Relaxed structures from a DFT study of Bi at the coincidence interface of Cu(111) with Ta-terminated WC-type TaN(0001)

They can include metastable forms and reference structures, such as a clean host or a free molecule. Learned potentials proposed many of the starting structures, and made any amorphous part.

A slab (BiCu84N27Ta36), relaxed in r2SCAN with the first 30 atoms held:
148
Lattice="7.5849 4.3791 0 -7.5849 4.3791 0 0 0 36.35" pbc="T T F"
N 2.486 1.462 13.709
N -0.051 2.927 13.709
N 5.006 2.927 13.709
N -2.579 4.377 13.709
N 2.478 4.377 13.709
N 7.534 4.377 13.709
N -0.042 5.842 13.709
N 5.014 5.842 13.709
N 2.478 7.306 13.709
Ta -0.865 1.463 15.178
Ta -3.431 2.9 15.178
Ta 1.625 2.899 15.178
Ta -5.961 4.404 15.178
Ta -0.904 4.404 15.178
Ta 4.153 4.404 15.178
Ta -3.393 5.842 15.178
Ta 1.663 5.842 15.178
Ta -0.903 7.279 15.178
Cu -1.906 1.466 17.493
Cu 0.795 1.462 17.453
Cu -5.442 3.501 17.493
Cu -0.385 3.501 17.493
Cu 4.671 3.501 17.493
Cu -2.908 3.8 17.493
Cu 2.148 3.8 17.493
Cu -4.435 5.845 17.493
Cu -1.733 5.841 17.453
Cu 0.622 5.845 17.493
Cu 3.323 5.841 17.453
Cu -0.38 8.179 17.493
Bi 7.537 4.381 4.154
Ta -0.916 1.506 6.492
Ta -3.41 2.937 6.517
Ta 1.64 2.924 6.485
Ta -5.896 4.381 6.492
Ta -0.908 4.382 6.517
Ta 4.163 4.381 6.485
Ta -3.41 5.827 6.518
Ta 1.639 5.839 6.485
Ta -0.916 7.256 6.492
N 7.537 4.382 7.933
N 2.484 1.47 7.977
N -0.043 2.929 7.977
N 5 2.922 7.977
N -2.576 4.381 7.986
N 2.481 4.381 7.953
N -0.043 5.834 7.977
N 5 5.841 7.976
N 2.484 7.293 7.977
Ta -0.889 1.46 9.379
Ta -3.419 2.92 9.396
Ta 1.638 2.922 9.382
Ta -5.949 4.381 9.379
Ta -0.889 4.381 9.396
Ta 4.166 4.381 9.382
Ta -3.419 5.842 9.397
Ta 1.638 5.841 9.382
Ta -0.889 7.302 9.379
N 2.479 1.462 10.837
N -0.046 2.92 10.837
N 5.01 2.924 10.837
N -2.576 4.381 10.845
N 2.481 4.381 10.835
N 7.537 4.381 10.832
N -0.046 5.843 10.837
N 5.01 5.839 10.837
N 2.478 7.301 10.837
Ta -0.891 1.462 12.282
Ta -3.419 2.922 12.286
Ta 1.638 2.922 12.283
Ta -5.947 4.381 12.282
Ta -0.89 4.381 12.286
Ta 4.166 4.381 12.283
Ta -3.419 5.841 12.286
Ta 1.638 5.841 12.283
Ta -0.89 7.302 12.282
Cu -0.482 0.771 19.571
Cu -4.22 2.917 19.571
Cu -1.732 2.923 19.564
Cu 0.837 2.917 19.571
Cu 3.325 2.923 19.564
Cu -5.549 5.081 19.572
Cu -3.01 5.15 19.571
Cu -0.492 5.081 19.572
Cu 2.046 5.15 19.571
Cu 4.565 5.081 19.571
Cu -1.692 7.296 19.571
Cu 0.797 7.302 19.564
Cu -2.991 2.187 21.637
Cu -0.464 2.2 21.637
Cu 2.066 2.187 21.637
Cu -6.796 4.381 21.638
Cu -4.26 4.383 21.633
Cu -1.74 4.381 21.638
Cu 0.796 4.383 21.633
Cu 3.317 4.381 21.638
Cu 5.853 4.383 21.633
Cu -2.992 6.579 21.637
Cu -0.463 6.566 21.637
Cu 2.065 6.579 21.637
Cu -1.729 1.463 23.701
Cu 0.797 1.463 23.7
Cu -5.523 3.654 23.702
Cu -2.996 3.652 23.702
Cu -0.467 3.654 23.702
Cu 2.06 3.652 23.702
Cu 4.59 3.654 23.702
Cu -4.258 5.842 23.701
Cu -1.731 5.842 23.7
Cu 0.799 5.842 23.701
Cu 3.326 5.842 23.7
Cu -0.468 8.031 23.702
Cu -0.465 0.734 25.766
Cu -4.258 2.924 25.767
Cu -1.729 2.924 25.766
Cu 0.799 2.924 25.767
Cu 3.328 2.924 25.766
Cu -5.522 5.114 25.767
Cu -2.993 5.114 25.766
Cu -0.465 5.114 25.767
Cu 2.063 5.114 25.766
Cu 4.591 5.114 25.767
Cu -1.729 7.303 25.767
Cu 0.799 7.303 25.766
Cu -2.99 2.196 27.826
Cu -0.461 2.196 27.826
Cu 2.067 2.196 27.826
Cu -6.782 4.385 27.826
Cu -4.254 4.386 27.825
Cu -1.726 4.385 27.826
Cu 0.802 4.386 27.825
Cu 3.331 4.385 27.826
Cu 5.859 4.386 27.825
Cu -2.99 6.575 27.826
Cu -0.462 6.575 27.826
Cu 2.067 6.575 27.826
Cu -1.726 1.466 29.867
Cu 0.802 1.466 29.868
Cu -5.519 3.655 29.867
Cu -2.991 3.655 29.867
Cu -0.462 3.655 29.867
Cu 2.066 3.655 29.867
Cu 4.595 3.655 29.867
Cu -4.255 5.845 29.867
Cu -1.726 5.845 29.868
Cu 0.802 5.845 29.867
Cu 3.33 5.845 29.868
Cu -0.463 8.035 29.867

A slab (BiCu84N27Ta36), relaxed in r2SCAN with the first 30 atoms held:
148
Lattice="7.5849 4.3791 0 -7.5849 4.3791 0 0 0 36.35" pbc="T T F"
N 2.486 1.462 13.709
N -0.051 2.927 13.709
N 5.006 2.927 13.709
N -2.579 4.377 13.709
N 2.478 4.377 13.709
N 7.534 4.377 13.709
N -0.042 5.842 13.709
N 5.014 5.842 13.709
N 2.478 7.306 13.709
Ta -0.865 1.463 15.178
Ta -3.431 2.9 15.178
Ta 1.625 2.899 15.178
Ta -5.961 4.404 15.178
Ta -0.904 4.404 15.178
Ta 4.153 4.404 15.178
Ta -3.393 5.842 15.178
Ta 1.663 5.842 15.178
Ta -0.903 7.279 15.178
Cu -1.906 1.466 17.493
Cu 0.795 1.462 17.453
Cu -5.442 3.501 17.493
Cu -0.385 3.501 17.493
Cu 4.671 3.501 17.493
Cu -2.908 3.8 17.493
Cu 2.148 3.8 17.493
Cu -4.435 5.845 17.493
Cu -1.733 5.841 17.453
Cu 0.622 5.845 17.493
Cu 3.323 5.841 17.453
Cu -0.38 8.179 17.493
Bi 2.481 1.462 4.154
Ta -0.893 1.462 6.485
Ta -3.418 2.92 6.485
Ta 1.612 2.966 6.492
Ta -5.973 4.337 6.492
Ta -0.883 4.397 6.517
Ta 4.167 4.384 6.485
Ta -3.367 5.841 6.493
Ta 1.621 5.842 6.517
Ta -0.882 7.287 6.518
N 2.481 1.462 7.933
N -0.057 2.922 7.976
N 5.012 2.93 7.977
N -2.572 4.374 7.977
N 2.485 4.389 7.976
N 7.529 4.382 7.977
N -0.048 5.842 7.987
N 5.009 5.842 7.953
N 2.485 7.294 7.977
Ta -0.891 1.462 9.382
Ta -3.418 2.922 9.382
Ta 1.639 2.92 9.379
Ta -5.946 4.383 9.38
Ta -0.891 4.38 9.396
Ta 4.166 4.382 9.382
Ta -3.42 5.841 9.38
Ta 1.639 5.841 9.396
Ta -0.891 7.302 9.397
N 2.481 1.462 10.832
N -0.047 2.92 10.837
N 5.007 2.922 10.838
N -2.578 4.381 10.837
N 2.482 4.38 10.837
N 7.538 4.383 10.837
N -0.047 5.841 10.845
N 5.009 5.841 10.835
N 2.482 7.303 10.837
Ta -0.891 1.462 12.283
Ta -3.418 2.922 12.283
Ta 1.638 2.922 12.282
Ta -5.947 4.381 12.282
Ta -0.89 4.381 12.286
Ta 4.166 4.381 12.283
Ta -3.42 5.841 12.282
Ta 1.638 5.841 12.286
Ta -0.89 7.302 12.286
Cu -0.482 0.771 19.571
Cu -4.22 2.917 19.571
Cu -1.731 2.923 19.564
Cu 0.837 2.917 19.571
Cu 3.325 2.923 19.564
Cu -5.548 5.081 19.572
Cu -3.01 5.15 19.571
Cu -0.492 5.081 19.572
Cu 2.047 5.15 19.571
Cu 4.565 5.081 19.571
Cu -1.692 7.296 19.571
Cu 0.797 7.302 19.564
Cu -2.991 2.187 21.637
Cu -0.463 2.2 21.637
Cu 2.066 2.187 21.637
Cu -6.796 4.381 21.638
Cu -4.26 4.384 21.633
Cu -1.74 4.381 21.638
Cu 0.797 4.384 21.633
Cu 3.317 4.381 21.638
Cu 5.853 4.383 21.633
Cu -2.992 6.579 21.637
Cu -0.462 6.566 21.637
Cu 2.065 6.579 21.637
Cu -1.729 1.463 23.701
Cu 0.798 1.463 23.7
Cu -5.523 3.655 23.702
Cu -2.996 3.652 23.702
Cu -0.466 3.655 23.702
Cu 2.061 3.652 23.702
Cu 4.59 3.655 23.702
Cu -4.257 5.842 23.701
Cu -1.73 5.842 23.7
Cu 0.799 5.842 23.701
Cu 3.326 5.842 23.7
Cu -0.468 8.031 23.702
Cu -0.464 0.735 25.767
Cu -4.257 2.924 25.767
Cu -1.729 2.924 25.766
Cu 0.799 2.924 25.767
Cu 3.328 2.924 25.766
Cu -5.521 5.114 25.767
Cu -2.993 5.114 25.767
Cu -0.465 5.114 25.767
Cu 2.064 5.114 25.767
Cu 4.592 5.114 25.767
Cu -1.729 7.303 25.767
Cu 0.8 7.303 25.766
Cu -2.989 2.196 27.826
Cu -0.461 2.196 27.826
Cu 2.067 2.196 27.826
Cu -6.782 4.386 27.826
Cu -4.253 4.386 27.825
Cu -1.725 4.386 27.826
Cu 0.803 4.386 27.825
Cu 3.332 4.386 27.826
Cu 5.86 4.386 27.825
Cu -2.989 6.575 27.826
Cu -0.461 6.576 27.826
Cu 2.068 6.575 27.826
Cu -1.726 1.466 29.867
Cu 0.803 1.466 29.868
Cu -5.518 3.656 29.867
Cu -2.99 3.656 29.867
Cu -0.461 3.656 29.867
Cu 2.066 3.656 29.867
Cu 4.595 3.656 29.867
Cu -4.254 5.845 29.867
Cu -1.726 5.845 29.868
Cu 0.803 5.845 29.867
Cu 3.331 5.845 29.868
Cu -0.462 8.035 29.867

A slab (BiCu83N27Ta36), relaxed in r2SCAN with the first 30 atoms held:
147
Lattice="7.5849 4.3791 0 -7.5849 4.3791 0 0 0 36.35" pbc="T T F"
N 2.486 1.462 13.709
N -0.051 2.927 13.709
N 5.006 2.927 13.709
N -2.579 4.377 13.709
N 2.478 4.377 13.709
N 7.534 4.377 13.709
N -0.042 5.842 13.709
N 5.014 5.842 13.709
N 2.478 7.306 13.709
Ta -0.865 1.463 15.178
Ta -3.431 2.9 15.178
Ta 1.625 2.899 15.178
Ta -5.961 4.404 15.178
Ta -0.904 4.404 15.178
Ta 4.153 4.404 15.178
Ta -3.393 5.842 15.178
Ta 1.663 5.842 15.178
Ta -0.903 7.279 15.178
Cu -1.906 1.466 17.493
Cu 0.795 1.462 17.453
Cu -5.442 3.501 17.493
Cu -0.385 3.501 17.493
Cu 4.671 3.501 17.493
Cu -2.908 3.8 17.493
Cu 2.148 3.8 17.493
Cu -4.435 5.845 17.493
Cu -1.733 5.841 17.453
Cu 0.622 5.845 17.493
Cu 3.323 5.841 17.453
Cu -0.38 8.179 17.493
Ta -0.89 1.462 6.5
Ta -3.419 2.922 6.5
Ta 1.638 2.922 6.5
Ta -5.947 4.382 6.5
Ta -0.89 4.382 6.5
Ta 4.166 4.382 6.5
Ta -3.419 5.841 6.5
Ta 1.638 5.841 6.5
Ta -0.89 7.301 6.5
N 2.481 1.462 7.971
N -0.048 2.922 7.971
N 5.009 2.922 7.971
N -2.576 4.382 7.971
N 2.481 4.382 7.971
N 7.537 4.382 7.971
N -0.048 5.842 7.971
N 5.009 5.841 7.971
N 2.481 7.301 7.971
Ta -0.89 1.462 9.386
Ta -3.419 2.922 9.386
Ta 1.638 2.922 9.386
Ta -5.947 4.382 9.386
Ta -0.89 4.382 9.386
Ta 4.166 4.382 9.386
Ta -3.419 5.841 9.386
Ta 1.638 5.841 9.386
Ta -0.89 7.301 9.386
N 2.481 1.462 10.837
N -0.048 2.922 10.837
N 5.009 2.922 10.837
N -2.576 4.382 10.837
N 2.48 4.381 10.837
N 7.537 4.381 10.837
N -0.047 5.841 10.837
N 5.009 5.841 10.837
N 2.481 7.301 10.837
Ta -0.891 1.462 12.284
Ta -3.418 2.922 12.284
Ta 1.638 2.922 12.284
Ta -5.947 4.381 12.284
Ta -0.89 4.381 12.284
Ta 4.166 4.381 12.284
Ta -3.419 5.841 12.284
Ta 1.638 5.841 12.284
Ta -0.89 7.301 12.284
Cu -0.478 0.77 19.572
Cu -4.218 2.917 19.571
Cu -1.729 2.924 19.565
Cu 0.839 2.917 19.572
Cu 3.328 2.923 19.565
Cu -5.547 5.08 19.57
Cu -3.01 5.149 19.57
Cu -0.492 5.082 19.57
Cu 4.568 5.082 19.571
Cu 2.049 5.151 19.572
Cu -1.69 7.297 19.571
Cu 0.797 7.301 19.564
Cu -2.986 2.186 21.636
Cu -0.461 2.2 21.637
Cu 2.07 2.187 21.636
Cu -6.791 4.381 21.638
Cu -4.257 4.384 21.634
Cu -1.735 4.383 21.638
Cu 0.8 4.384 21.631
Cu 3.321 4.381 21.637
Cu 5.857 4.384 21.632
Cu -2.986 6.579 21.638
Cu -0.459 6.565 21.637
Cu 2.069 6.581 21.638
Cu -1.726 1.462 23.704
Cu 0.805 1.467 23.7
Cu -5.515 3.661 23.706
Cu -2.988 3.654 23.695
Cu -0.457 3.655 23.702
Cu 2.069 3.654 23.7
Cu 4.597 3.655 23.703
Cu -4.249 5.846 23.702
Cu -1.719 5.842 23.704
Cu 0.808 5.843 23.702
Cu 3.333 5.844 23.701
Cu -0.46 8.033 23.695
Cu -0.46 0.733 25.762
Cu -4.25 2.93 25.762
Cu -1.725 2.923 25.762
Cu 0.809 2.926 25.77
Cu 3.334 2.926 25.771
Cu -5.514 5.124 25.772
Cu -2.982 5.112 25.761
Cu -0.45 5.11 25.772
Cu 2.072 5.112 25.771
Cu 4.592 5.11 25.775
Cu -1.717 7.301 25.762
Cu 0.807 7.307 25.761
Cu -2.986 2.193 27.816
Cu -0.45 2.198 27.815
Cu -6.772 4.394 27.816
Cu -4.244 4.394 27.816
Cu -1.709 4.383 27.816
Cu 5.862 4.384 27.814
Cu -2.981 6.576 27.816
Cu -0.446 6.573 27.817
Cu 2.077 6.575 27.816
Cu 2.077 2.219 27.852
Cu 0.831 4.377 27.85
Cu 3.322 4.375 27.852
Cu -1.716 1.467 29.845
Cu -5.506 3.66 29.846
Cu -2.978 3.658 29.85
Cu -1.711 5.846 29.847
Cu -0.449 8.036 29.849
Cu 0.796 1.439 29.868
Cu -0.483 3.656 29.866
Cu 4.642 3.655 29.867
Cu -4.223 5.819 29.869
Cu 0.8 5.877 29.869
Cu 3.358 5.878 29.869
Bi 2.08 3.657 30.868

A slab (BiCu83N27Ta36), relaxed in r2SCAN with the first 30 atoms held:
147
Lattice="7.5849 4.3791 0 -7.5849 4.3791 0 0 0 36.35" pbc="T T F"
N 2.486 1.462 13.709
N -0.051 2.927 13.709
N 5.006 2.927 13.709
N -2.579 4.377 13.709
N 2.478 4.377 13.709
N 7.534 4.377 13.709
N -0.042 5.842 13.709
N 5.014 5.842 13.709
N 2.478 7.306 13.709
Ta -0.865 1.463 15.178
Ta -3.431 2.9 15.178
Ta 1.625 2.899 15.178
Ta -5.961 4.404 15.178
Ta -0.904 4.404 15.178
Ta 4.153 4.404 15.178
Ta -3.393 5.842 15.178
Ta 1.663 5.842 15.178
Ta -0.903 7.279 15.178
Cu -1.906 1.466 17.493
Cu 0.795 1.462 17.453
Cu -5.442 3.501 17.493
Cu -0.385 3.501 17.493
Cu 4.671 3.501 17.493
Cu -2.908 3.8 17.493
Cu 2.148 3.8 17.493
Cu -4.435 5.845 17.493
Cu -1.733 5.841 17.453
Cu 0.622 5.845 17.493
Cu 3.323 5.841 17.453
Cu -0.38 8.179 17.493
Bi 2.478 4.387 4.154
Ta -0.882 1.448 6.517
Ta -3.417 2.925 6.485
Ta 1.612 2.878 6.492
Ta -5.964 4.382 6.517
Ta -0.893 4.382 6.485
Ta 4.217 4.382 6.492
Ta -3.417 5.839 6.485
Ta 1.612 5.887 6.492
Ta -0.882 7.317 6.517
N 2.48 4.382 7.933
N 2.485 1.455 7.977
N -0.056 2.923 7.976
N 5.012 2.915 7.977
N -2.576 4.382 7.953
N 7.537 4.382 7.987
N -0.057 5.841 7.977
N 5.013 5.849 7.976
N 2.485 7.309 7.977
Ta -0.891 1.464 9.397
Ta -3.418 2.922 9.382
Ta 1.639 2.924 9.379
Ta -5.946 4.382 9.396
Ta -0.891 4.382 9.382
Ta 4.164 4.382 9.379
Ta -3.419 5.841 9.382
Ta 1.639 5.84 9.379
Ta -0.891 7.3 9.396
N 2.482 1.464 10.837
N -0.047 2.924 10.837
N 5.007 2.922 10.837
N -2.576 4.382 10.835
N 2.48 4.382 10.832
N 7.537 4.382 10.845
N -0.047 5.84 10.837
N 5.007 5.842 10.837
N 2.482 7.3 10.837
Ta -0.891 1.462 12.286
Ta -3.418 2.922 12.283
Ta 1.638 2.923 12.282
Ta -5.946 4.381 12.286
Ta -0.89 4.381 12.283
Ta 4.166 4.381 12.282
Ta -3.419 5.841 12.283
Ta 1.638 5.841 12.282
Ta -0.89 7.301 12.286
Cu -0.482 0.78 19.57
Cu -4.22 2.926 19.57
Cu -1.732 2.932 19.563
Cu 0.837 2.926 19.572
Cu 3.325 2.932 19.564
Cu -5.548 5.091 19.573
Cu -0.491 5.091 19.573
Cu 4.565 5.09 19.573
Cu -3.009 5.159 19.569
Cu 2.047 5.159 19.571
Cu -1.691 7.305 19.571
Cu 0.797 7.312 19.563
Cu -2.991 2.204 21.637
Cu -0.463 2.217 21.637
Cu 2.067 2.204 21.64
Cu -6.795 4.399 21.637
Cu -4.258 4.402 21.633
Cu -1.738 4.396 21.637
Cu 0.799 4.4 21.635
Cu 3.318 4.397 21.64
Cu 5.854 4.399 21.632
Cu -2.99 6.596 21.637
Cu -0.459 6.583 21.637
Cu 2.066 6.597 21.637
Cu -1.73 1.485 23.698
Cu 0.799 1.488 23.702
Cu -5.521 3.681 23.699
Cu -2.993 3.675 23.7
Cu -0.463 3.676 23.704
Cu 2.063 3.675 23.71
Cu 4.591 3.676 23.704
Cu -4.254 5.867 23.704
Cu -1.726 5.864 23.697
Cu 0.803 5.865 23.704
Cu 3.326 5.865 23.702
Cu -0.466 8.055 23.7
Cu -0.464 0.765 25.762
Cu -1.726 2.949 25.762
Cu -4.256 2.956 25.762
Cu 0.806 2.955 25.777
Cu 3.33 2.954 25.776
Cu -2.985 5.144 25.762
Cu -0.454 5.139 25.766
Cu 2.068 5.14 25.777
Cu 4.589 5.139 25.767
Cu -5.518 5.151 25.766
Cu -1.724 7.328 25.763
Cu 0.807 7.334 25.762
Cu -2.987 2.225 27.813
Cu -0.449 2.232 27.823
Cu -6.777 4.419 27.812
Cu -4.253 4.42 27.812
Cu -1.719 4.418 27.812
Cu 5.86 4.419 27.812
Cu -2.995 6.612 27.823
Cu -0.458 6.604 27.813
Cu 2.07 6.597 27.823
Cu 2.07 2.251 27.861
Cu 0.827 4.406 27.862
Cu 3.314 4.405 27.861
Cu 0.792 1.479 29.834
Cu -0.484 3.688 29.833
Cu 4.622 3.687 29.834
Cu -4.238 5.859 29.835
Cu 0.794 5.901 29.834
Cu 3.344 5.9 29.834
Cu -1.726 1.498 29.861
Cu -5.515 3.692 29.861
Cu -2.988 3.689 29.867
Cu -1.72 5.877 29.862
Cu -0.459 8.069 29.867
